Relaxed structures from a DFT study of an N vacancy near the interface of SiO2 on the polar faces of GaN

They can include metastable forms and reference structures, such as a clean host or a free molecule. Learned potentials proposed many of the starting structures, and made any amorphous part.

A periodic cell (Ga79H6N74O73Si33, charge -3), relaxed in r2SCAN:
265
Lattice="11.4786 0 0 -0.4415 11.4701 0 0.483 -0.349 25.1699" pbc="T T T"
N 2.297 8.864 0.409
N 8.46 7.219 0.481
N 4.598 11.128 0.57
N 9.384 4.195 0.663
N 6.251 4.896 0.711
N 3.225 5.748 0.684
N 0.118 6.491 0.688
N 5.412 8.032 0.654
N 1.889 0.474 0.831
N 1.016 3.483 0.821
N 10.712 9.579 0.799
N 7.726 10.372 0.804
N 10.32 1.201 0.876
N 7.202 1.937 0.858
N 4.113 2.738 0.937
Ga 10.258 7.751 1.245
Ga 4.074 9.364 1.211
Ga 3.725 0.897 1.341
Ga 11.126 4.752 1.349
Ga 8.019 5.447 1.255
Ga 1.881 7.075 1.256
Ga 7.201 8.566 1.314
Ga 1.029 10.102 1.324
Ga 6.762 0.127 1.373
Ga 8.98 2.444 1.419
Ga 2.768 4.013 1.428
Ga 5 6.221 1.354
Ga 0.567 1.722 1.492
Ga 5.886 3.198 1.502
Ga 9.457 10.901 1.481
N 8.069 5.505 3.225
N 1.906 7.061 3.218
N 10.26 7.79 3.213
N 7.201 8.549 3.247
N 4.102 9.329 3.192
N 6.765 0.13 3.316
N 3.693 0.901 3.302
N 2.779 3.996 3.348
N 11.16 4.739 3.29
N 4.994 6.272 3.279
N 1.032 10.082 3.266
N 0.595 1.696 3.396
N 8.963 2.447 3.353
N 5.882 3.2 3.401
N 9.428 10.857 3.389
Ga 9.391 4.248 3.95
Ga 3.225 5.794 3.949
Ga 0.129 6.542 3.902
Ga 8.518 7.274 3.928
Ga 5.429 8.063 3.924
Ga 2.364 8.823 3.933
Ga 1.926 0.393 3.96
Ga 10.301 1.181 4.016
Ga 7.204 1.91 4.002
Ga 4.099 2.692 3.991
Ga 1.011 3.493 3.998
Ga 6.319 5.009 3.964
Ga 10.749 9.55 3.952
Ga 7.647 10.323 3.975
Ga 4.558 11.088 3.958
N 0.142 6.546 5.849
N 1.92 0.398 5.891
N 10.312 1.172 5.94
N 7.199 1.919 5.921
N 4.104 2.702 5.92
N 1.018 3.483 5.917
N 9.406 4.241 5.877
N 6.307 5.009 5.886
N 3.242 5.793 5.879
N 8.525 7.278 5.866
N 5.459 8.06 5.872
N 2.38 8.828 5.873
N 10.764 9.564 5.886
N 7.658 10.321 5.908
N 4.571 11.094 5.899
Ga 8.966 2.454 6.537
Ga 2.788 4.016 6.541
Ga 11.17 4.771 6.536
Ga 1.907 7.053 6.547
Ga 6.781 0.127 6.583
Ga 3.683 0.899 6.554
Ga 0.617 1.683 6.564
Ga 5.885 3.224 6.554
Ga 8.069 5.502 6.551
Ga 5.006 6.294 6.586
Ga 10.277 7.794 6.565
Ga 7.221 8.54 6.606
Ga 4.146 9.311 6.593
Ga 1.048 10.087 6.563
Ga 9.432 10.833 6.553
N 8.961 2.437 8.449
N 6.808 0.129 8.514
N 3.69 0.907 8.481
N 0.638 1.693 8.508
N 5.879 3.222 8.482
N 2.78 4.039 8.457
N 11.171 4.777 8.461
N 8.044 5.436 8.455
N 5.019 6.301 8.528
N 1.914 7.059 8.466
N 10.255 7.812 8.491
N 7.257 8.533 8.546
N 4.181 9.306 8.528
N 1.073 10.103 8.497
N 9.458 10.842 8.478
Ga 10.302 1.18 9.047
Ga 7.198 1.939 9.143
Ga 4.087 2.734 9.056
Ga 1.028 3.525 9.111
Ga 9.411 4.212 9.1
Ga 0.133 6.59 9.137
Ga 1.96 0.392 9.192
Ga 6.286 4.995 9.225
Ga 3.244 5.815 9.187
Ga 2.402 8.818 9.196
Ga 10.79 9.573 9.172
Ga 7.713 10.317 9.193
Ga 4.583 11.102 9.176
Ga 8.511 7.162 9.327
Ga 5.521 8.056 9.31
N 10.315 1.255 10.946
N 4.037 2.808 10.93
N 9.422 4.202 11.014
N 0.065 6.655 11.032
N 7.187 1.982 11.085
N 0.995 3.54 11.07
N 3.241 5.849 11.099
N 2.422 8.833 11.085
N 10.862 9.663 11.094
N 7.791 10.409 11.135
N 4.589 11.184 11.084
N 6.259 4.986 11.24
N 1.992 0.461 11.253
N 5.668 8.057 11.266
Ga 0.582 1.724 11.462
Ga 8.123 5.583 11.529
Ga 11.147 4.87 11.634
Ga 6.803 0.171 11.697
Ga 3.825 1.065 11.709
Ga 8.967 2.461 11.711
Ga 5.774 3.156 11.704
Ga 9.587 10.955 11.704
Ga 2.776 4.077 11.755
Ga 1.863 7.099 11.81
Ga 10.128 7.935 11.831
Ga 1.148 10.056 11.855
Ga 4.966 6.355 11.956
Ga 7.402 8.691 12.048
Ga 4.176 9.382 12.069
O 4.846 2.092 13.202
O 10.712 0.024 13.344
H 2.695 3.984 13.274
O 8.44 5.488 13.331
H 1.744 6.938 13.322
O 11.124 5.207 13.415
O 6.681 0.061 13.48
O 8.989 2.027 13.475
O 1.327 9.723 13.647
O 4.737 6.334 13.807
O 7.271 9.081 13.823
Si 9.77 5.392 14.237
Si 9.74 0.875 14.329
Si 6.944 10.509 14.492
Si 4.866 2.471 14.789
O 6.04 3.616 14.885
Si 2.291 9.498 14.896
O 8.733 -0.197 15.042
O 3.149 8.128 15.009
O 3.328 10.755 15.014
Si 3.887 6.698 15.122
O 9.753 6.712 15.238
O 3.402 2.996 15.259
O 9.755 4.144 15.285
O 2.731 5.558 15.401
O 10.618 1.624 15.488
O 5.901 10.324 15.74
O 5.246 1.269 15.799
O 0.833 3.614 15.765
Si 2.383 4.07 15.917
Si 10.777 3.144 16.021
O 7.431 5.73 15.987
Si 4.542 11.149 15.997
Si 6.779 4.236 16.182
O 1.422 9.524 16.27
Si 8.61 6.823 16.361
O 4.786 6.776 16.535
O 8.22 8.396 16.617
O 7.785 3.142 16.82
O 10.422 9.903 16.908
O 5.609 4.422 17.3
O 2.623 4.04 17.508
Si 0.433 9.601 17.494
Si 8.942 9.57 17.477
O 4.071 10.831 17.518
O 10.288 3.161 17.601
O 7.973 10.845 17.739
Si 5.26 5.914 17.831
O 9.136 6.355 17.836
Si 8.744 3.083 18.126
O 0.463 8.194 18.335
O 0.894 10.806 18.511
O 6.602 6.397 18.667
O 8.484 1.713 18.939
Si 2.726 4.836 18.884
O 4.053 5.776 18.908
Si 4.77 -0.182 19.034
Si 7.91 0.21 19.041
Si 8.13 5.91 19.028
O 9.29 9.095 19.005
O 8.307 4.295 19.134
O 1.438 5.793 19.116
O 6.321 0.211 19.192
O 3.924 1.177 19.306
Si 0.962 7.269 19.565
Si 1.122 -0.166 20.041
O 2.813 3.655 19.976
O 3.918 10.049 20.02
O 2.24 7.986 20.25
O 1.587 1.363 20.33
Si 3.051 2.1 20.312
Si 9.375 10.029 20.331
O 8.594 6.578 20.425
O 8.05 10.947 20.379
O 10.6 11.085 20.394
O 11.227 7.043 20.638
Si 2.784 9.343 20.941
O 1.548 10.383 21.048
Si 9.766 7.306 21.27
O 9.524 8.898 21.46
O 3.907 2.199 21.68
O 5.342 0.043 22.305
O 3.212 8.932 22.458
Si 4.819 1.475 22.785
O 9.648 6.722 22.802
O 5.733 8.963 23.36
O 6.04 2.243 23.532
O 4.922 4.478 23.469
O 11.067 4.588 23.499
O 2.332 5.06 23.521
O 1.101 7.655 23.491
O 9.799 2.23 23.573
O 8.362 4.39 23.586
O 6.978 6.571 23.627
O 1.131 1.197 23.7
O 7.79 -0.248 23.753
O 4.284 6.915 23.766
O 8.333 8.645 23.785
Si 2.268 8.707 23.78
Ga 5.599 10.702 23.756
O 9.914 10.664 23.777
O 3.703 1.02 23.937
Ga 6.603 4.007 23.948
Ga 0.76 5.899 23.911
Si 8.531 7.061 23.922
O 1.622 10.208 23.854
Si 9.796 3.767 24.015
Ga 10.866 0.898 24.087
Si 3.781 5.391 24.065
Si 5.739 7.57 24.061
Si 8.451 10.179 24.21
Si 2.309 0.281 24.25
H 7.659 1.551 25.003
H 1.51 3.078 24.968
H 11.148 9.35 24.953
H 4.668 2.413 25.092

A periodic cell (Ga79H6N74O73Si33, charge -2, net moment 1 μB), relaxed in r2SCAN:
265
Lattice="11.4786 0 0 -0.4415 11.4701 0 0.483 -0.349 25.1699" pbc="T T T"
N 2.298 8.866 0.422
N 8.459 7.22 0.489
N 4.597 11.129 0.581
N 9.383 4.197 0.676
N 6.25 4.898 0.723
N 3.223 5.75 0.696
N 0.118 6.494 0.698
N 5.412 8.032 0.665
N 1.889 0.476 0.84
N 1.015 3.485 0.831
N 10.712 9.58 0.809
N 7.725 10.372 0.815
N 10.319 1.202 0.886
N 7.201 1.938 0.869
N 4.112 2.74 0.947
Ga 10.256 7.752 1.248
Ga 4.074 9.365 1.214
Ga 3.724 0.899 1.343
Ga 8.017 5.448 1.258
Ga 1.88 7.077 1.26
Ga 7.2 8.566 1.316
Ga 1.028 10.104 1.326
Ga 6.762 0.127 1.376
Ga 8.979 2.445 1.423
Ga 2.767 4.015 1.433
Ga 11.126 4.754 1.354
Ga 4.999 6.222 1.36
Ga 0.567 1.723 1.495
Ga 5.885 3.2 1.508
Ga 9.456 10.902 1.486
N 8.067 5.508 3.234
N 1.904 7.063 3.228
N 10.258 7.792 3.222
N 4.101 9.331 3.201
N 6.764 0.131 3.324
N 3.692 0.903 3.31
N 11.158 4.741 3.299
N 4.991 6.275 3.289
N 7.199 8.551 3.255
N 1.03 10.083 3.274
N 0.594 1.697 3.404
N 8.961 2.448 3.362
N 5.881 3.201 3.411
N 2.777 3.998 3.357
N 9.426 10.858 3.399
Ga 0.127 6.543 3.905
Ga 8.516 7.276 3.931
Ga 5.428 8.064 3.925
Ga 2.361 8.825 3.935
Ga 1.925 0.394 3.961
Ga 10.299 1.183 4.017
Ga 7.202 1.91 4.003
Ga 4.097 2.693 3.993
Ga 1.009 3.495 3.999
Ga 9.389 4.25 3.951
Ga 6.318 5.011 3.966
Ga 3.223 5.796 3.952
Ga 10.748 9.552 3.955
Ga 7.645 10.325 3.976
Ga 4.556 11.091 3.96
N 1.918 0.399 5.897
N 10.31 1.174 5.945
N 7.196 1.919 5.927
N 4.1 2.703 5.927
N 1.015 3.486 5.921
N 9.402 4.245 5.883
N 6.303 5.012 5.893
N 3.238 5.796 5.886
N 0.138 6.549 5.857
N 8.521 7.282 5.873
N 5.455 8.062 5.879
N 2.376 8.831 5.88
N 10.762 9.565 5.894
N 7.654 10.324 5.915
N 4.569 11.096 5.906
Ga 8.963 2.457 6.535
Ga 2.783 4.018 6.54
Ga 11.166 4.773 6.536
Ga 1.903 7.055 6.547
Ga 6.778 0.13 6.585
Ga 3.681 0.901 6.555
Ga 0.614 1.686 6.561
Ga 5.883 3.225 6.551
Ga 8.066 5.504 6.552
Ga 5.003 6.295 6.584
Ga 10.272 7.796 6.567
Ga 7.217 8.543 6.604
Ga 4.142 9.314 6.59
Ga 1.046 10.089 6.564
Ga 9.429 10.836 6.551
N 8.957 2.44 8.45
N 6.801 0.131 8.524
N 3.69 0.909 8.488
N 0.639 1.693 8.509
N 5.877 3.223 8.482
N 2.776 4.042 8.459
N 11.168 4.779 8.465
N 8.041 5.442 8.461
N 5.014 6.301 8.532
N 1.907 7.064 8.473
N 10.244 7.814 8.499
N 4.175 9.31 8.531
N 1.071 10.106 8.504
N 9.454 10.844 8.48
N 7.249 8.537 8.55
Ga 10.301 1.184 9.041
Ga 7.197 1.944 9.141
Ga 4.085 2.74 9.052
Ga 1.024 3.526 9.113
Ga 9.408 4.214 9.099
Ga 0.124 6.59 9.137
Ga 1.957 0.398 9.191
Ga 6.283 4.992 9.22
Ga 3.237 5.815 9.185
Ga 2.396 8.819 9.186
Ga 10.785 9.576 9.17
Ga 7.711 10.321 9.193
Ga 4.579 11.108 9.169
Ga 8.5 7.169 9.321
Ga 5.513 8.055 9.292
N 10.313 1.259 10.938
N 4.038 2.81 10.926
N 9.416 4.206 11.014
N 0.06 6.664 11.033
N 7.178 1.979 11.085
N 0.99 3.54 11.073
N 3.233 5.849 11.099
N 2.434 8.838 11.088
N 10.874 9.67 11.093
N 7.795 10.408 11.139
N 4.583 11.174 11.095
N 6.253 4.986 11.236
N 1.997 0.468 11.257
N 5.643 8.069 11.262
Ga 0.576 1.723 11.47
Ga 8.115 5.577 11.533
Ga 11.143 4.872 11.636
Ga 6.814 0.174 11.71
Ga 3.823 1.079 11.713
Ga 8.964 2.461 11.708
Ga 5.771 3.157 11.707
Ga 9.595 10.963 11.699
Ga 2.77 4.074 11.756
Ga 1.857 7.091 11.816
Ga 10.148 7.952 11.851
Ga 4.193 9.363 11.898
Ga 1.146 10.072 11.858
Ga 4.96 6.339 11.952
Ga 7.431 8.682 12.042
O 4.846 2.081 13.196
O 10.746 0.047 13.325
H 2.708 3.974 13.274
O 8.446 5.509 13.325
H 1.742 6.961 13.328
O 11.128 5.229 13.409
O 6.636 -0.003 13.478
O 8.96 1.992 13.46
O 1.365 9.733 13.635
O 4.745 6.338 13.793
O 7.234 9.035 13.815
Si 9.774 5.399 14.237
Si 9.744 0.863 14.318
Si 6.94 10.47 14.491
Si 4.868 2.467 14.788
O 6.042 3.614 14.868
Si 2.307 9.499 14.901
O 3.167 8.128 14.96
O 3.369 10.737 14.977
O 8.306 11.229 14.991
Si 3.893 6.693 15.113
O 9.762 6.71 15.242
O 3.403 2.991 15.253
O 9.755 4.131 15.255
O 2.735 5.553 15.378
O 10.604 1.618 15.48
O 0.832 3.606 15.742
O 5.257 1.263 15.788
O 5.918 10.312 15.756
Si 2.38 4.068 15.908
Si 10.774 3.14 16.01
O 7.435 5.732 15.971
Si 4.557 11.143 15.996
Si 6.78 4.24 16.169
O 1.448 9.525 16.271
Si 8.612 6.824 16.361
O 4.784 6.779 16.523
O 8.23 8.399 16.608
O 7.785 3.146 16.806
O 10.443 9.888 16.892
O 5.603 4.426 17.278
O 2.61 4.048 17.498
Si 0.448 9.593 17.496
Si 8.962 9.567 17.47
O 4.056 10.831 17.506
O 10.285 3.167 17.586
O 8.003 10.851 17.719
Si 5.258 5.915 17.822
O 9.135 6.355 17.834
Si 8.741 3.085 18.116
O 0.481 8.184 18.328
O 0.9 10.799 18.512
O 6.601 6.395 18.654
O 8.481 1.713 18.923
Si 2.724 4.834 18.88
O 4.049 5.777 18.894
Si 4.773 -0.192 19.026
Si 7.919 0.206 19.022
Si 8.128 5.908 19.025
O 9.309 9.096 18.997
O 8.303 4.294 19.126
O 1.436 5.785 19.127
O 6.329 0.189 19.159
O 3.938 1.17 19.309
Si 0.965 7.265 19.57
Si 1.129 -0.169 20.044
O 2.826 3.648 19.964
O 3.923 10.04 20.014
O 1.596 1.359 20.327
Si 3.061 2.096 20.31
O 2.242 7.981 20.257
Si 9.38 10.029 20.327
O 8.591 6.576 20.423
O 8.056 10.948 20.362
O 10.608 11.082 20.399
O 11.223 7.051 20.638
Si 2.79 9.339 20.942
O 1.557 10.382 21.05
Si 9.761 7.307 21.269
O 9.51 8.898 21.459
O 3.908 2.201 21.684
O 5.342 0.046 22.31
O 3.216 8.932 22.463
Si 4.818 1.479 22.79
O 9.644 6.722 22.802
O 5.731 8.966 23.376
O 6.039 2.244 23.545
O 4.921 4.48 23.483
O 11.066 4.59 23.514
O 2.33 5.058 23.536
O 1.102 7.657 23.503
O 9.792 2.23 23.59
O 8.362 4.398 23.604
O 6.975 6.571 23.637
O 1.129 1.199 23.713
O 7.79 -0.245 23.768
O 4.28 6.918 23.78
O 8.331 8.644 23.797
Si 2.272 8.708 23.783
Ga 5.6 10.707 23.759
O 9.916 10.662 23.791
O 3.704 1.023 23.946
Ga 0.759 5.902 23.916
Si 8.53 7.059 23.924
O 1.626 10.208 23.865
Si 9.794 3.769 24.026
Ga 6.602 4.009 23.953
Ga 10.865 0.898 24.091
Si 3.779 5.392 24.074
Si 5.737 7.57 24.069
Si 8.451 10.178 24.218
Si 2.31 0.282 24.256
H 7.656 1.553 25.014
H 1.51 3.081 24.978
H 11.146 9.352 24.963
H 4.669 2.416 25.102

A periodic cell (Ga79H6N74O73Si33, charge -1), relaxed in r2SCAN:
265
Lattice="11.4786 0 0 -0.4415 11.4701 0 0.483 -0.349 25.1699" pbc="T T T"
N 2.298 8.878 0.421
N 8.457 7.236 0.486
N 4.592 11.142 0.588
N 9.375 4.211 0.677
N 6.246 4.91 0.728
N 3.222 5.759 0.699
N 0.115 6.508 0.698
N 5.407 8.039 0.671
N 1.887 0.495 0.838
N 1.011 3.498 0.83
N 10.708 9.599 0.805
N 7.716 10.382 0.812
N 10.311 1.224 0.885
N 7.193 1.954 0.88
N 4.11 2.754 0.955
Ga 1.88 7.089 1.248
Ga 10.253 7.768 1.233
Ga 4.072 9.378 1.211
Ga 3.72 0.915 1.343
Ga 11.117 4.764 1.341
Ga 8.011 5.464 1.251
Ga 7.195 8.578 1.31
Ga 1.028 10.123 1.308
Ga 6.756 0.143 1.374
Ga 8.97 2.463 1.425
Ga 2.761 4.026 1.432
Ga 4.995 6.231 1.363
Ga 0.559 1.737 1.49
Ga 5.88 3.217 1.519
Ga 9.446 10.923 1.47
N 8.055 5.528 3.235
N 1.906 7.077 3.22
N 10.253 7.811 3.216
N 4.092 9.349 3.207
N 6.748 0.155 3.329
N 3.683 0.924 3.319
N 11.141 4.747 3.29
N 4.986 6.285 3.3
N 7.184 8.57 3.256
N 1.029 10.105 3.26
N 0.578 1.711 3.404
N 8.943 2.473 3.372
N 5.869 3.224 3.428
N 2.765 4.009 3.361
N 9.406 10.886 3.386
Ga 3.216 5.803 3.947
Ga 0.128 6.546 3.864
Ga 8.505 7.295 3.913
Ga 5.412 8.078 3.919
Ga 2.349 8.843 3.92
Ga 10.741 9.589 3.91
Ga 1.915 0.415 3.952
Ga 10.28 1.207 4.013
Ga 7.187 1.931 4.013
Ga 4.086 2.713 4.003
Ga 0.994 3.507 3.992
Ga 9.371 4.275 3.953
Ga 6.315 5.03 3.98
Ga 7.629 10.348 3.959
Ga 4.544 11.11 3.96
N 0.15 6.535 5.813
N 10.754 9.627 5.845
N 1.904 0.425 5.896
N 7.17 1.943 5.946
N 4.086 2.727 5.948
N 0.992 3.494 5.918
N 9.366 4.284 5.898
N 6.307 5.035 5.923
N 3.232 5.794 5.889
N 8.516 7.317 5.864
N 5.427 8.073 5.887
N 2.355 8.849 5.877
N 7.627 10.354 5.907
N 4.549 11.116 5.921
N 10.275 1.206 5.951
Ga 10.315 7.833 6.432
Ga 8.933 2.497 6.546
Ga 11.142 4.771 6.526
Ga 1.899 7.06 6.508
Ga 1.028 10.121 6.539
Ga 9.4 10.861 6.527
Ga 6.758 0.154 6.59
Ga 3.658 0.926 6.558
Ga 0.586 1.7 6.556
Ga 5.865 3.252 6.576
Ga 2.75 4.023 6.552
Ga 8.057 5.558 6.587
Ga 4.985 6.297 6.589
Ga 7.193 8.575 6.562
Ga 4.116 9.335 6.577
N 10.389 7.872 8.322
N 1.921 7.058 8.441
N 6.77 0.152 8.548
N 3.656 0.932 8.504
N 0.588 1.685 8.503
N 8.906 2.511 8.467
N 5.857 3.264 8.522
N 2.715 4.03 8.482
N 11.125 4.754 8.464
N 8.034 5.586 8.541
N 7.202 8.568 8.519
N 4.132 9.33 8.547
N 1.053 10.145 8.498
N 9.399 10.862 8.47
N 4.982 6.285 8.551
Ga 10.238 1.222 9.023
Ga 0.151 6.545 9.028
Ga 4.053 2.762 9.071
Ga 8.634 7.37 9.126
Ga 2.325 8.818 9.132
Ga 10.768 9.633 9.095
Ga 4.545 11.148 9.144
Ga 1.912 0.435 9.216
Ga 7.167 1.967 9.167
Ga 0.96 3.484 9.16
Ga 9.343 4.289 9.162
Ga 3.2 5.789 9.192
Ga 5.47 8.037 9.23
Ga 7.667 10.324 9.222
Ga 6.288 5.027 9.283
N 10.161 1.248 10.902
N 3.959 2.777 10.95
N 0.053 6.577 10.944
N 7.108 1.939 11.116
N 0.859 3.439 11.127
N 9.245 4.332 11.078
N 3.112 5.785 11.111
Ga 10.01 7.771 11.089
N 2.315 8.811 11.072
N 10.763 9.596 11.105
N 4.513 11.149 11.129
N 5.418 8.029 11.242
N 7.709 10.252 11.182
N 1.903 0.427 11.268
N 6.168 4.968 11.299
Ga 4.077 9.336 11.48
Ga 0.399 1.6 11.648
Ga 11.04 4.822 11.641
Ga 9.482 10.939 11.649
Ga 6.796 0.11 11.733
Ga 3.723 1.061 11.742
Ga 8.873 2.523 11.725
Ga 5.696 3.118 11.737
Ga 2.643 4.001 11.78
Ga 1.757 7.033 11.815
Ga 1.035 10.048 11.888
Ga 7.899 5.64 12.014
Ga 4.814 6.254 11.956
Ga 7.237 8.344 12.112
O 10.932 0.269 13.162
O 4.842 2.045 13.209
H 2.637 3.904 13.301
H 1.638 6.996 13.329
O 11.067 5.215 13.4
O 6.645 -0.048 13.501
O 9.017 2.034 13.475
O 8.387 4.963 13.617
O 1.464 9.772 13.63
O 4.744 6.289 13.796
O 7.219 8.969 13.823
Si 9.85 0.903 14.261
Si 9.788 5.262 14.352
Si 7.019 10.431 14.467
Si 4.921 2.435 14.806
O 8.482 11.13 14.776
O 6.082 3.585 14.886
O 3.184 8.075 14.89
Si 2.378 9.479 14.906
O 3.53 10.638 14.929
Si 3.892 6.638 15.125
O 9.685 6.703 15.154
O 3.466 2.959 15.271
O 2.725 5.505 15.364
O 10.657 1.569 15.497
O 9.965 4.16 15.504
O 5.316 1.227 15.792
O 6.072 10.341 15.799
O 0.948 3.452 15.864
Si 2.458 4.019 15.956
O 7.415 5.756 16.011
Si 4.66 11.105 15.998
Si 10.89 3.038 16.153
Si 6.822 4.233 16.182
Si 8.61 6.841 16.348
O 1.537 9.53 16.277
O 4.771 6.734 16.533
O 8.272 8.427 16.594
O 7.869 3.167 16.803
O 10.52 9.854 16.863
O 5.649 4.401 17.301
O 2.753 4.062 17.523
Si 0.517 9.577 17.496
Si 9.038 9.573 17.462
O 4.087 10.793 17.48
O 10.352 2.992 17.703
O 8.125 10.897 17.696
Si 5.302 5.894 17.84
O 9.176 6.374 17.805
Si 8.777 3.06 18.152
O 0.552 8.168 18.322
O 0.948 10.791 18.505
O 6.651 6.398 18.644
Si 2.797 4.837 18.915
O 4.122 5.78 18.945
Si 4.799 -0.226 19.008
Si 7.954 0.183 19.014
O 8.411 1.723 18.968
Si 8.183 5.92 19.01
O 9.375 9.098 18.986
O 6.368 0.085 19.114
O 8.379 4.31 19.122
O 1.491 5.771 19.122
O 4.002 1.16 19.293
Si 1.012 7.246 19.575
Si 1.165 -0.176 20.037
O 2.867 3.638 19.979
O 3.927 10.026 20.005
O 1.657 1.343 20.315
Si 3.117 2.082 20.299
O 2.283 7.953 20.278
Si 9.43 10.03 20.319
O 8.634 6.597 20.405
O 8.089 10.921 20.35
O 10.638 11.105 20.376
O 11.263 7.031 20.633
Si 2.809 9.326 20.948
O 1.561 10.352 21.048
Si 9.804 7.309 21.266
O 9.579 8.904 21.453
O 3.954 2.2 21.674
O 5.351 0.045 22.316
O 3.232 8.942 22.475
Si 4.839 1.482 22.797
O 9.658 6.729 22.8
O 5.74 8.973 23.388
O 4.918 4.476 23.489
O 11.069 4.597 23.522
O 2.329 5.067 23.538
O 1.104 7.671 23.504
O 6.054 2.245 23.561
O 9.782 2.244 23.589
O 8.36 4.418 23.607
O 6.98 6.583 23.638
O 1.129 1.215 23.714
O 7.79 -0.23 23.772
O 4.285 6.92 23.781
Si 2.273 8.722 23.783
O 8.345 8.657 23.782
Ga 5.604 10.712 23.765
O 9.917 10.678 23.798
O 3.709 1.039 23.945
Ga 0.76 5.915 23.91
Si 8.536 7.071 23.914
O 1.63 10.224 23.867
Si 9.79 3.782 24.024
Ga 6.604 4.015 23.953
Ga 10.862 0.917 24.085
Si 3.78 5.396 24.073
Si 5.739 7.574 24.072
Si 8.45 10.19 24.212
Si 2.313 0.301 24.252
H 7.644 1.575 25.023
H 1.509 3.093 24.977
H 11.14 9.372 24.959
H 4.671 2.43 25.11
